Relaxed structures from a DFT study of Ge on Mo's site in free-standing monolayer 2H-MoSe2

They can include metastable forms and reference structures, such as a clean host or a free molecule. Learned potentials proposed many of the starting structures, and made any amorphous part.

A slab (GeMo35Se72, charge -2), relaxed in r2SCAN+rVV10:
108
Lattice="19.822 0 0 -9.911 17.1663 0 0 0 19" pbc="T T F"
Se 6.609 1.903 7.849
Se 9.908 1.907 7.845
Se 13.206 1.903 7.849
Se -1.665 4.833 7.822
Se 1.658 4.834 7.822
Se 4.949 4.778 7.849
Se 8.255 4.77 7.846
Se 11.561 4.77 7.846
Se 14.866 4.779 7.849
Se 6.602 7.633 7.844
Se 9.908 7.633 7.846
Se 13.214 7.633 7.845
Se -3.306 7.652 7.837
Se -0.003 7.654 7.845
Se 3.299 7.653 7.837
Se -4.941 10.484 7.837
Se -1.649 10.497 7.837
Se 1.642 10.497 7.837
Se 4.934 10.484 7.837
Se 8.248 10.492 7.849
Se 11.567 10.492 7.849
Se -6.561 13.314 7.822
Se -3.287 13.343 7.844
Se -0.003 13.347 7.837
Se 3.281 13.343 7.845
Se 6.554 13.314 7.822
Se -4.899 16.192 7.822
Se -1.638 16.204 7.837
Se 1.632 16.204 7.837
Se 4.894 16.193 7.822
Se 3.3 1.91 7.86
Se 16.514 1.91 7.859
Se -0.003 1.999 7.9
Se 9.907 13.355 7.86
Se -8.186 16.171 7.901
Se 8.179 16.171 7.9
Ge -0.004 0.003 9.5
Mo 4.957 2.866 9.5
Mo 8.259 2.861 9.5
Mo 11.556 2.862 9.5
Mo 14.858 2.866 9.5
Mo -1.705 2.98 9.5
Mo 1.697 2.981 9.5
Mo 6.604 5.729 9.5
Mo 9.908 5.725 9.5
Mo 13.211 5.729 9.5
Mo -3.302 5.766 9.5
Mo -0.003 5.755 9.5
Mo 3.295 5.766 9.5
Mo -4.952 8.59 9.5
Mo -1.657 8.603 9.5
Mo 1.65 8.603 9.5
Mo 4.945 8.59 9.5
Mo 8.252 8.584 9.5
Mo 11.563 8.584 9.5
Mo -6.573 11.431 9.5
Mo -3.293 11.437 9.5
Mo -0.003 11.447 9.5
Mo 3.286 11.437 9.5
Mo 6.566 11.431 9.5
Mo 9.908 11.442 9.5
Mo -8.186 14.207 9.5
Mo 8.179 14.207 9.5
Mo -4.932 14.293 9.5
Mo -1.639 14.301 9.5
Mo 1.633 14.301 9.5
Mo 4.926 14.292 9.5
Mo -3.274 17.144 9.5
Mo 3.268 17.144 9.5
Mo -6.485 17.153 9.5
Mo -0.003 17.161 9.5
Mo 6.479 17.154 9.5
Se 3.3 1.91 11.14
Se 16.514 1.91 11.141
Se -0.003 1.999 11.1
Se 9.908 13.355 11.14
Se -8.186 16.171 11.099
Se 8.179 16.171 11.1
Se 6.609 1.903 11.151
Se 9.907 1.907 11.155
Se 13.206 1.903 11.151
Se -1.665 4.833 11.178
Se 1.658 4.834 11.178
Se 4.949 4.778 11.151
Se 8.255 4.77 11.154
Se 11.56 4.771 11.154
Se 14.866 4.779 11.151
Se 6.602 7.633 11.155
Se 9.908 7.633 11.154
Se 13.213 7.634 11.155
Se -3.306 7.652 11.163
Se -0.003 7.655 11.155
Se 3.299 7.653 11.163
Se -4.941 10.484 11.163
Se -1.649 10.497 11.162
Se 1.642 10.497 11.162
Se 4.934 10.484 11.163
Se 8.248 10.492 11.151
Se 11.568 10.492 11.151
Se -6.561 13.314 11.178
Se -3.288 13.343 11.155
Se -0.003 13.347 11.162
Se 3.281 13.343 11.155
Se 6.554 13.314 11.178
Se -4.899 16.192 11.178
Se -1.638 16.204 11.163
Se 1.631 16.204 11.163
Se 4.893 16.193 11.178

A slab (GeMo35Se72, charge -2), relaxed in HSE06:
108
Lattice="19.6876 0 0 -9.8438 17.05 0 0 0 19" pbc="T T F"
Se -1.651 4.796 7.829
Se 1.652 4.796 7.829
Se -3.28 7.598 7.843
Se 3.281 7.598 7.843
Se -4.904 10.41 7.843
Se -1.635 10.423 7.844
Se 1.634 10.423 7.844
Se 4.904 10.41 7.843
Se -6.516 13.222 7.829
Se 6.515 13.221 7.83
Se -0.001 13.254 7.844
Se -4.865 16.083 7.829
Se -1.624 16.092 7.843
Se 1.623 16.092 7.843
Se 4.863 16.081 7.829
Se 3.289 1.899 7.864
Se 6.57 1.888 7.855
Se 9.844 1.892 7.85
Se 13.118 1.888 7.856
Se 16.402 1.896 7.867
Se 0 1.979 7.912
Se 4.921 4.746 7.855
Se 8.203 4.736 7.852
Se 11.486 4.736 7.852
Se 14.768 4.745 7.855
Se 0 7.597 7.852
Se 6.561 7.579 7.851
Se 9.844 7.579 7.852
Se 13.128 7.579 7.85
Se 8.194 10.416 7.855
Se 11.494 10.417 7.855
Se -3.265 13.252 7.852
Se 3.264 13.251 7.852
Se 9.843 13.255 7.866
Se -8.13 16.061 7.911
Se 8.126 16.058 7.91
Ge 19.686 -0.002 9.502
Mo 4.932 2.847 9.499
Mo 8.209 2.84 9.499
Mo 11.48 2.84 9.499
Mo 14.758 2.846 9.5
Mo -1.696 2.956 9.5
Mo 1.699 2.955 9.5
Mo -3.277 5.725 9.499
Mo 0.001 5.71 9.5
Mo 3.278 5.725 9.499
Mo 6.564 5.688 9.499
Mo 9.844 5.683 9.499
Mo 13.125 5.688 9.499
Mo -4.915 8.529 9.499
Mo -1.642 8.541 9.499
Mo 1.643 8.541 9.499
Mo 4.915 8.529 9.499
Mo 8.2 8.522 9.499
Mo 11.489 8.522 9.499
Mo 6.524 11.349 9.5
Mo -6.524 11.35 9.499
Mo -3.268 11.357 9.499
Mo 0 11.366 9.499
Mo 3.268 11.356 9.499
Mo 9.844 11.357 9.5
Mo -8.133 14.103 9.5
Mo 8.132 14.101 9.501
Mo -4.899 14.195 9.5
Mo -1.626 14.202 9.499
Mo 1.625 14.201 9.499
Mo 4.897 14.194 9.5
Mo -6.435 17.044 9.499
Mo -3.248 17.026 9.499
Mo 0 17.042 9.499
Mo 3.247 17.025 9.5
Mo 6.434 17.04 9.501
Se 3.29 1.899 11.135
Se 6.571 1.888 11.144
Se 9.844 1.892 11.148
Se 13.118 1.888 11.144
Se 16.401 1.897 11.134
Se 0 1.982 11.091
Se 4.921 4.746 11.144
Se 8.204 4.736 11.146
Se 11.486 4.736 11.146
Se 14.768 4.746 11.143
Se 0 7.597 11.146
Se 6.561 7.579 11.148
Se 9.844 7.578 11.146
Se 13.128 7.579 11.147
Se 8.194 10.416 11.144
Se 11.494 10.416 11.143
Se -3.265 13.251 11.146
Se 3.263 13.25 11.147
Se 9.844 13.254 11.135
Se -8.128 16.061 11.09
Se 8.125 16.058 11.091
Se -1.651 4.797 11.171
Se 1.652 4.796 11.17
Se -3.28 7.598 11.155
Se 3.28 7.598 11.155
Se -4.904 10.41 11.155
Se -1.635 10.423 11.154
Se 1.634 10.423 11.154
Se 4.904 10.41 11.156
Se -6.515 13.221 11.171
Se 6.515 13.22 11.171
Se -0.001 13.254 11.154
Se -4.864 16.083 11.17
Se -1.624 16.092 11.155
Se 1.622 16.091 11.156
Se 4.862 16.081 11.171

A slab (GeMo35Se72, charge +2, net moment 2 μB), relaxed in HSE06:
108
Lattice="19.6876 0 0 -9.8438 17.05 0 0 0 19" pbc="T T F"
Se 6.575 1.9 7.846
Se 9.843 1.899 7.84
Se 13.121 1.9 7.846
Se 4.931 4.748 7.846
Se 8.206 4.739 7.847
Se 14.759 4.737 7.846
Se -1.649 4.812 7.803
Se 1.657 4.805 7.816
Se 3.288 7.594 7.843
Se 6.565 7.576 7.843
Se 9.843 7.574 7.846
Se 13.121 7.576 7.84
Se -4.919 10.411 7.846
Se -1.642 10.425 7.842
Se 1.635 10.423 7.844
Se 4.911 10.406 7.843
Se 8.197 10.405 7.846
Se 11.486 10.406 7.846
Se -6.529 13.227 7.819
Se 6.512 13.213 7.816
Se -0.005 13.26 7.842
Se -4.875 16.09 7.819
Se -1.632 16.105 7.846
Se 4.851 16.072 7.803
Se 3.29 1.906 7.859
Se 16.429 1.882 7.868
Se -0.003 2.022 7.886
Se 11.482 4.738 7.85
Se -3.29 7.587 7.851
Se 0 7.6 7.852
Se 9.838 13.246 7.858
Se -3.274 13.257 7.853
Se 3.262 13.25 7.852
Se 8.092 16.042 7.885
Se -8.144 16.069 7.882
Se 1.628 16.106 7.851
Mo 9.84 0.013 9.5
Ge 19.673 0.009 9.487
Mo 8.212 2.843 9.5
Mo 11.481 2.834 9.5
Mo 14.755 2.848 9.5
Mo 4.942 2.855 9.499
Mo -1.682 3.01 9.501
Mo 1.701 2.977 9.499
Mo -3.275 5.683 9.5
Mo -0.005 5.695 9.5
Mo 3.283 5.708 9.499
Mo 6.566 5.69 9.5
Mo 9.843 5.684 9.5
Mo 13.13 5.69 9.5
Mo -1.646 8.539 9.5
Mo 1.646 8.536 9.5
Mo 4.926 8.523 9.5
Mo 8.199 8.519 9.5
Mo 11.488 8.516 9.5
Mo 14.753 8.522 9.5
Mo 9.842 11.342 9.499
Mo -6.554 11.36 9.499
Mo -3.28 11.36 9.499
Mo -0.005 11.37 9.5
Mo 3.275 11.357 9.5
Mo 6.543 11.353 9.499
Mo -8.137 14.115 9.498
Mo 8.117 14.089 9.498
Mo -4.922 14.208 9.499
Mo -1.634 14.21 9.499
Mo 1.626 14.206 9.5
Mo 4.91 14.207 9.5
Mo -6.448 17.038 9.498
Mo -3.271 17.046 9.499
Mo 3.285 17.045 9.5
Mo 6.397 17.002 9.5
Se 3.289 1.906 11.139
Se 16.428 1.882 11.133
Se -0.002 2.018 11.108
Se 11.482 4.738 11.149
Se -3.29 7.588 11.148
Se 0 7.6 11.147
Se 9.838 13.247 11.14
Se -3.275 13.257 11.146
Se 3.262 13.25 11.147
Se 8.096 16.044 11.107
Se -8.15 16.072 11.108
Se 1.628 16.106 11.149
Se 6.575 1.9 11.153
Se 9.843 1.899 11.159
Se 13.121 1.9 11.154
Se 4.931 4.748 11.152
Se 8.206 4.739 11.153
Se 14.759 4.738 11.154
Se -1.649 4.813 11.197
Se 1.657 4.804 11.183
Se 3.288 7.594 11.156
Se 6.565 7.576 11.157
Se 9.843 7.574 11.153
Se 13.12 7.576 11.159
Se -4.92 10.411 11.153
Se -1.643 10.425 11.157
Se 1.635 10.423 11.155
Se 4.911 10.406 11.156
Se 8.197 10.405 11.153
Se 11.486 10.406 11.153
Se -6.529 13.228 11.178
Se 6.513 13.214 11.182
Se -0.006 13.26 11.157
Se -4.876 16.09 11.179
Se -1.632 16.105 11.153
Se 4.852 16.072 11.197

A slab (GeMo35Se72, charge -1, net moment 1 μB), relaxed in HSE06:
108
Lattice="19.6876 0 0 -9.8438 17.05 0 0 0 19" pbc="T T F"
Se 0.019 2.133 7.71
Se 8.066 15.983 7.703
Se 13.092 1.897 7.84
Se 16.36 1.923 7.782
Se -1.668 4.826 7.8
Se 1.664 4.849 7.798
Se 14.746 4.766 7.84
Se 6.507 13.192 7.803
Se 4.859 16.089 7.795
Se 3.271 1.827 7.943
Se 6.552 1.881 7.893
Se 9.825 1.893 7.87
Se 4.919 4.724 7.881
Se 8.193 4.73 7.88
Se 11.47 4.741 7.864
Se -3.292 7.613 7.853
Se -0.006 7.621 7.853
Se 3.287 7.602 7.862
Se 6.559 7.57 7.872
Se 9.841 7.576 7.876
Se 13.119 7.589 7.871
Se -4.911 10.422 7.882
Se -1.643 10.436 7.871
Se 1.632 10.429 7.859
Se 4.903 10.402 7.854
Se 8.202 10.405 7.872
Se 11.501 10.414 7.89
Se -6.527 13.243 7.913
Se 9.896 13.236 7.885
Se -3.277 13.257 7.902
Se -0.01 13.26 7.869
Se 3.257 13.251 7.85
Se -4.907 16.07 7.91
Se -1.641 16.094 7.885
Se 1.618 16.097 7.852
Se -8.237 16.095 8.114
Ge 19.365 0.222 9.186
Mo 16.325 0.016 9.411
Mo 17.973 2.936 9.416
Mo 8.142 14.101 9.446
Mo 9.848 -0.002 9.521
Mo 4.922 2.84 9.543
Mo 8.197 2.836 9.531
Mo 11.472 2.842 9.507
Mo 14.748 2.854 9.466
Mo 1.66 3.018 9.467
Mo -3.288 5.718 9.489
Mo -0.002 5.718 9.482
Mo 3.276 5.717 9.513
Mo 6.553 5.683 9.526
Mo 9.837 5.681 9.523
Mo 13.117 5.688 9.508
Mo -4.919 8.527 9.524
Mo -1.647 8.541 9.512
Mo 1.639 8.543 9.511
Mo 4.918 8.529 9.518
Mo 8.195 8.515 9.522
Mo 11.483 8.517 9.529
Mo -6.53 11.343 9.55
Mo 6.528 11.349 9.503
Mo 9.843 11.347 9.526
Mo -3.27 11.356 9.54
Mo 0.003 11.37 9.522
Mo 3.273 11.361 9.508
Mo -1.626 14.201 9.539
Mo 1.633 14.208 9.509
Mo 4.913 14.204 9.474
Mo -3.26 17.034 9.55
Mo 3.268 17.039 9.486
Mo 11.538 14.106 9.601
Mo -4.89 14.191 9.578
Mo -6.454 16.97 9.645
Se 8.286 16.082 10.943
Se 0.024 1.928 10.979
Se 13.132 1.893 11.133
Se 16.406 1.893 11.08
Se -1.652 4.749 11.126
Se 14.768 4.732 11.135
Se 6.531 13.247 11.145
Se 3.288 13.269 11.143
Se 4.937 16.109 11.12
Se 3.233 1.914 11.167
Se 6.562 1.895 11.19
Se 9.85 1.894 11.17
Se 4.908 4.746 11.175
Se 8.198 4.736 11.174
Se 11.485 4.732 11.162
Se 1.627 4.811 11.176
Se -3.279 7.579 11.165
Se -0.007 7.59 11.151
Se 3.277 7.598 11.168
Se 6.555 7.578 11.173
Se 9.837 7.572 11.174
Se 13.125 7.568 11.171
Se -4.902 10.395 11.195
Se -1.626 10.415 11.179
Se 1.643 10.426 11.169
Se 4.908 10.419 11.167
Se 8.183 10.413 11.162
Se 11.482 10.406 11.182
Se -6.514 13.201 11.243
Se -3.243 13.237 11.204
Se 9.802 13.243 11.163
Se 0.019 13.258 11.178
Se -1.608 16.098 11.188
Se 1.655 16.103 11.159
Se -8.047 16.01 11.297
Se -4.821 16.063 11.264

A slab (GeMo35Se72, charge +2, net moment 2 μB), relaxed in rev-vdW-DF2:
108
Lattice="19.8217 0 0 -9.9108 17.1661 0 0 0 19" pbc="T T F"
Se 3.301 1.912 7.834
Se 6.618 1.912 7.823
Se 9.911 1.912 7.818
Se 13.209 1.912 7.824
Se 16.537 1.899 7.84
Se -1.664 4.846 7.788
Se 1.666 4.837 7.794
Se 4.964 4.773 7.825
Se 8.262 4.771 7.825
Se 11.561 4.77 7.826
Se 14.86 4.77 7.825
Se -3.312 7.643 7.825
Se 3.313 7.642 7.823
Se 6.612 7.627 7.818
Se 9.911 7.625 7.824
Se 13.21 7.627 7.818
Se 0.001 7.651 7.831
Se -4.95 10.48 7.824
Se -1.65 10.494 7.821
Se 1.65 10.493 7.821
Se 4.95 10.478 7.823
Se 8.258 10.479 7.825
Se 11.565 10.478 7.823
Se -6.567 13.312 7.802
Se -3.29 13.343 7.829
Se -0.002 13.348 7.82
Se 3.287 13.341 7.83
Se 6.562 13.308 7.799
Se 9.908 13.343 7.831
Se -4.897 16.195 7.799
Se -1.64 16.213 7.824
Se 1.638 16.213 7.825
Se 4.885 16.186 7.79
Se -0.002 2.046 7.862
Se -8.172 16.165 7.867
Se 8.149 16.154 7.864
Mo 6.62 -0.001 9.5
Mo 9.91 0.012 9.5
Ge 19.807 0.017 9.507
Mo 4.969 2.864 9.5
Mo 8.266 2.86 9.5
Mo 11.559 2.857 9.5
Mo 14.862 2.862 9.499
Mo -1.698 3.013 9.5
Mo 1.715 2.994 9.501
Mo -3.304 5.734 9.5
Mo -0.002 5.735 9.5
Mo 3.306 5.738 9.5
Mo 6.609 5.729 9.5
Mo 9.911 5.722 9.5
Mo 13.216 5.728 9.5
Mo -1.658 8.596 9.501
Mo 1.659 8.594 9.501
Mo 4.966 8.578 9.5
Mo 8.255 8.577 9.5
Mo 11.567 8.577 9.5
Mo 14.855 8.578 9.5
Mo -6.598 11.432 9.5
Mo -3.299 11.436 9.501
Mo 0 11.444 9.501
Mo 3.299 11.434 9.501
Mo 6.595 11.432 9.5
Mo 9.914 11.427 9.5
Mo -8.196 14.207 9.501
Mo 8.191 14.191 9.501
Mo -4.945 14.301 9.501
Mo -1.642 14.305 9.501
Mo 1.639 14.303 9.501
Mo 4.943 14.301 9.5
Mo -6.485 17.149 9.501
Mo 6.461 17.129 9.5
Mo 3.294 17.163 9.5
Se -0.003 2.049 11.142
Se -8.17 16.164 11.136
Se 8.147 16.153 11.14
Se 3.301 1.912 11.167
Se 6.618 1.912 11.177
Se 9.911 1.912 11.182
Se 13.209 1.912 11.175
Se 16.536 1.9 11.159
Se -1.665 4.846 11.212
Se 1.666 4.838 11.207
Se 4.964 4.773 11.175
Se 8.262 4.771 11.175
Se 11.561 4.77 11.173
Se 14.86 4.77 11.174
Se -3.312 7.642 11.175
Se 3.313 7.642 11.177
Se 6.613 7.627 11.182
Se 9.911 7.625 11.175
Se 13.21 7.627 11.182
Se 0.001 7.651 11.17
Se -4.95 10.48 11.177
Se -1.65 10.494 11.181
Se 1.65 10.493 11.18
Se 4.95 10.478 11.178
Se 8.258 10.479 11.176
Se 11.565 10.477 11.177
Se -6.567 13.311 11.199
Se -3.29 13.343 11.172
Se -0.001 13.348 11.181
Se 3.287 13.341 11.171
Se 6.562 13.308 11.202
Se 9.908 13.342 11.171
Se -4.897 16.195 11.202
Se -1.64 16.214 11.176
Se 1.638 16.214 11.175
Se 4.885 16.187 11.211

A slab (GeMo35Se72, charge +1, net moment 1 μB), relaxed in rev-vdW-DF2:
108
Lattice="19.8217 0 0 -9.9108 17.1661 0 0 0 19" pbc="T T F"
Se 6.614 1.909 7.828
Se 9.911 1.91 7.823
Se 13.203 1.907 7.827
Se 16.516 1.912 7.841
Se -1.664 4.836 7.799
Se 1.666 4.85 7.792
Se 4.96 4.774 7.827
Se 8.261 4.769 7.826
Se 11.56 4.77 7.827
Se 14.86 4.774 7.829
Se -3.31 7.645 7.822
Se 3.31 7.648 7.822
Se 6.61 7.628 7.822
Se 9.911 7.626 7.826
Se 13.211 7.627 7.822
Se -0.001 7.652 7.83
Se -4.946 10.477 7.822
Se -1.649 10.493 7.82
Se 1.647 10.495 7.82
Se 4.944 10.48 7.822
Se 8.253 10.48 7.826
Se 11.564 10.482 7.829
Se -6.555 13.307 7.799
Se -3.285 13.34 7.831
Se 0.001 13.346 7.821
Se 3.286 13.342 7.828
Se 6.558 13.307 7.804
Se 9.914 13.347 7.84
Se -4.879 16.185 7.793
Se -1.633 16.209 7.823
Se 1.637 16.209 7.824
Se 4.892 16.192 7.804
Se 3.292 1.901 7.85
Se 0.006 2.035 7.867
Se -8.147 16.154 7.868
Se 8.169 16.161 7.872
Ge 0.019 0.012 9.498
Mo 9.912 0.004 9.501
Mo 4.963 2.866 9.5
Mo 8.264 2.861 9.5
Mo 11.557 2.862 9.501
Mo 14.851 2.863 9.501
Mo -1.707 2.988 9.501
Mo 1.686 3.013 9.5
Mo -3.305 5.747 9.5
Mo 0.003 5.742 9.5
Mo 3.306 5.749 9.499
Mo 6.609 5.726 9.499
Mo 9.91 5.722 9.5
Mo 13.211 5.728 9.5
Mo -1.659 8.596 9.5
Mo 1.657 8.598 9.499
Mo 4.96 8.582 9.499
Mo 8.257 8.578 9.5
Mo 11.566 8.577 9.5
Mo 14.861 8.58 9.5
Mo -6.587 11.431 9.5
Mo -3.296 11.432 9.5
Mo -0.001 11.444 9.5
Mo 3.295 11.436 9.5
Mo 6.588 11.427 9.5
Mo 9.905 11.43 9.501
Mo -8.178 14.194 9.501
Mo 8.179 14.212 9.501
Mo -4.938 14.298 9.501
Mo -1.637 14.303 9.501
Mo 1.64 14.302 9.501
Mo 4.936 14.294 9.501
Mo -6.46 17.12 9.501
Mo 6.486 17.143 9.501
Mo -3.28 17.155 9.5
Mo 3.28 17.158 9.502
Se 0.007 2.035 11.134
Se -8.146 16.155 11.134
Se 8.17 16.161 11.129
Se 3.292 1.902 11.15
Se 6.614 1.909 11.172
Se 9.91 1.911 11.178
Se 13.202 1.908 11.176
Se 16.516 1.912 11.162
Se -1.664 4.837 11.202
Se 1.667 4.85 11.207
Se 4.96 4.774 11.171
Se 8.261 4.77 11.173
Se 11.56 4.77 11.174
Se 14.86 4.775 11.172
Se -3.31 7.645 11.178
Se 3.31 7.648 11.177
Se 6.61 7.628 11.176
Se 9.911 7.626 11.173
Se 13.211 7.627 11.179
Se -0.001 7.652 11.169
Se -4.946 10.477 11.178
Se -1.649 10.493 11.18
Se 1.647 10.494 11.179
Se 4.944 10.479 11.178
Se 8.253 10.479 11.175
Se 11.564 10.482 11.172
Se -6.555 13.307 11.203
Se -3.285 13.339 11.17
Se 0.001 13.346 11.18
Se 3.286 13.341 11.173
Se 6.558 13.306 11.199
Se 9.914 13.346 11.163
Se -4.878 16.185 11.208
Se -1.633 16.209 11.178
Se 1.636 16.208 11.179
Se 4.892 16.192 11.199

A slab (GeMo35Se72, net moment 2 μB), relaxed in rev-vdW-DF2:
108
Lattice="19.8217 0 0 -9.9108 17.1661 0 0 0 19" pbc="T T F"
Se 3.302 1.907 7.845
Se 6.615 1.906 7.83
Se 9.911 1.909 7.825
Se 13.206 1.906 7.83
Se 16.519 1.907 7.846
Se -1.665 4.839 7.801
Se 1.665 4.839 7.801
Se 4.958 4.776 7.83
Se 8.26 4.769 7.828
Se 11.561 4.769 7.828
Se 14.863 4.776 7.83
Se -3.307 7.647 7.822
Se 3.307 7.648 7.822
Se 6.608 7.628 7.826
Se 9.911 7.628 7.828
Se 13.213 7.629 7.826
Se 0 7.652 7.83
Se -4.942 10.478 7.822
Se -1.647 10.493 7.822
Se 1.646 10.493 7.822
Se 4.941 10.478 7.822
Se 8.254 10.484 7.83
Se 11.567 10.484 7.83
Se -6.553 13.304 7.801
Se -3.284 13.34 7.83
Se 0 13.345 7.822
Se 3.284 13.34 7.83
Se 6.552 13.304 7.801
Se 9.91 13.353 7.846
Se -4.888 16.188 7.801
Se -1.634 16.206 7.822
Se 1.634 16.207 7.822
Se 4.888 16.188 7.801
Se 0 2.024 7.869
Se -8.159 16.154 7.87
Se 8.158 16.154 7.87
Ge 0.001 0 9.497
Mo 9.911 0 9.5
Mo 4.965 2.866 9.5
Mo 8.264 2.861 9.5
Mo 11.558 2.861 9.5
Mo 14.857 2.866 9.5
Mo -1.693 2.989 9.5
Mo 1.692 2.989 9.5
Mo 0 5.747 9.5
Mo 6.609 5.726 9.5
Mo 9.911 5.722 9.5
Mo 13.212 5.726 9.5
Mo -3.305 5.754 9.5
Mo 3.305 5.754 9.5
Mo -4.956 8.583 9.5
Mo -1.656 8.597 9.5
Mo 1.656 8.597 9.5
Mo 4.955 8.583 9.5
Mo 8.256 8.579 9.5
Mo 11.565 8.579 9.5
Mo -6.581 11.427 9.5
Mo -3.294 11.433 9.5
Mo 0 11.444 9.5
Mo 3.293 11.433 9.5
Mo 6.58 11.426 9.5
Mo 9.911 11.433 9.5
Mo -8.168 14.205 9.5
Mo 8.168 14.205 9.5
Mo -4.934 14.293 9.5
Mo -1.638 14.301 9.5
Mo 1.637 14.302 9.5
Mo 4.934 14.293 9.5
Mo -6.476 17.137 9.5
Mo 6.475 17.137 9.5
Mo -3.276 17.152 9.5
Mo 3.275 17.152 9.5
Se 0 2.022 11.128
Se -8.16 16.154 11.128
Se 8.159 16.154 11.129
Se 3.302 1.907 11.154
Se 6.615 1.906 11.17
Se 9.911 1.909 11.175
Se 13.207 1.906 11.171
Se 16.519 1.906 11.154
Se -1.665 4.838 11.199
Se 1.664 4.838 11.199
Se 4.958 4.775 11.171
Se 8.26 4.769 11.172
Se 11.561 4.769 11.172
Se 14.863 4.776 11.171
Se -3.308 7.647 11.178
Se 3.307 7.647 11.178
Se 6.608 7.628 11.175
Se 9.911 7.628 11.172
Se 13.213 7.629 11.175
Se 0 7.652 11.171
Se -4.942 10.478 11.178
Se -1.647 10.493 11.179
Se 1.647 10.493 11.179
Se 4.941 10.478 11.178
Se 8.254 10.484 11.171
Se 11.567 10.484 11.171
Se -6.553 13.305 11.199
Se -3.284 13.34 11.171
Se 0 13.345 11.179
Se 3.284 13.34 11.171
Se 6.553 13.305 11.199
Se 9.91 13.353 11.154
Se -4.888 16.188 11.199
Se -1.635 16.207 11.178
Se 1.634 16.207 11.178
Se 4.888 16.188 11.199

A slab (GeMo35Se72, charge -1, net moment 1 μB), relaxed in rev-vdW-DF2:
108
Lattice="19.8217 0 0 -9.9108 17.1661 0 0 0 19" pbc="T T F"
Se 3.31 1.913 7.84
Se 6.617 1.904 7.831
Se 9.914 1.906 7.827
Se 13.215 1.902 7.831
Se 1.665 4.835 7.806
Se 4.957 4.776 7.833
Se 8.261 4.768 7.829
Se 11.566 4.766 7.83
Se 14.871 4.77 7.831
Se -1.661 4.853 7.794
Se 3.306 7.65 7.82
Se 6.607 7.629 7.827
Se 9.912 7.627 7.829
Se 13.217 7.627 7.828
Se -3.306 7.652 7.823
Se 0.002 7.657 7.829
Se -4.941 10.483 7.821
Se -1.648 10.496 7.822
Se 1.645 10.494 7.822
Se 4.94 10.478 7.82
Se 8.253 10.484 7.833
Se 11.571 10.483 7.831
Se -6.567 13.314 7.81
Se -3.289 13.343 7.829
Se -0.003 13.345 7.822
Se 3.281 13.336 7.829
Se 6.558 13.307 7.808
Se 9.909 13.34 7.837
Se -4.9 16.195 7.809
Se -1.637 16.204 7.821
Se 1.631 16.203 7.823
Se 4.877 16.178 7.794
Se 16.542 1.893 7.862
Se -0.002 2.035 7.872
Se -8.185 16.171 7.877
Se 8.148 16.151 7.871
Ge 19.808 0.005 9.501
Mo 4.967 2.863 9.5
Mo 8.266 2.86 9.5
Mo 11.564 2.857 9.5
Mo 14.865 2.861 9.5
Mo -1.671 3.02 9.5
Mo 1.714 2.979 9.5
Mo 6.611 5.726 9.5
Mo 9.913 5.721 9.5
Mo 13.219 5.723 9.5
Mo -3.301 5.758 9.5
Mo -0.003 5.756 9.5
Mo 3.303 5.763 9.5
Mo -4.953 8.588 9.5
Mo -1.654 8.602 9.5
Mo 1.657 8.6 9.5
Mo 4.952 8.585 9.5
Mo 8.257 8.577 9.5
Mo 11.567 8.577 9.5
Mo -6.577 11.426 9.5
Mo -3.294 11.436 9.5
Mo -0.002 11.445 9.5
Mo 3.292 11.431 9.5
Mo 6.572 11.424 9.5
Mo 9.914 11.432 9.5
Mo -8.199 14.217 9.5
Mo 8.194 14.192 9.5
Mo -4.935 14.293 9.5
Mo -1.64 14.3 9.5
Mo 1.635 14.298 9.5
Mo 4.925 14.291 9.5
Mo -3.272 17.149 9.5
Mo 3.273 17.146 9.5
Mo 6.461 17.102 9.5
Mo -6.499 17.152 9.5
Mo -0.002 17.162 9.5
Se 16.542 1.893 11.138
Se -0.002 2.035 11.128
Se -8.185 16.17 11.123
Se 8.148 16.151 11.129
Se 3.31 1.913 11.16
Se 6.618 1.904 11.169
Se 9.914 1.906 11.172
Se 13.215 1.902 11.169
Se 1.665 4.836 11.194
Se 4.957 4.776 11.167
Se 8.261 4.768 11.171
Se 11.566 4.766 11.17
Se 14.871 4.77 11.169
Se -1.661 4.853 11.206
Se 3.306 7.65 11.18
Se 6.607 7.629 11.172
Se 9.912 7.627 11.171
Se 13.217 7.627 11.172
Se -3.306 7.652 11.177
Se 0.002 7.657 11.171
Se -4.941 10.483 11.179
Se -1.648 10.496 11.178
Se 1.645 10.494 11.178
Se 4.94 10.478 11.18
Se 8.253 10.484 11.167
Se 11.571 10.483 11.169
Se -6.567 13.314 11.19
Se -3.289 13.343 11.171
Se -0.003 13.345 11.178
Se 3.281 13.336 11.171
Se 6.558 13.307 11.192
Se 9.909 13.34 11.163
Se -4.899 16.195 11.191
Se -1.637 16.204 11.179
Se 1.631 16.203 11.177
Se 4.877 16.178 11.206
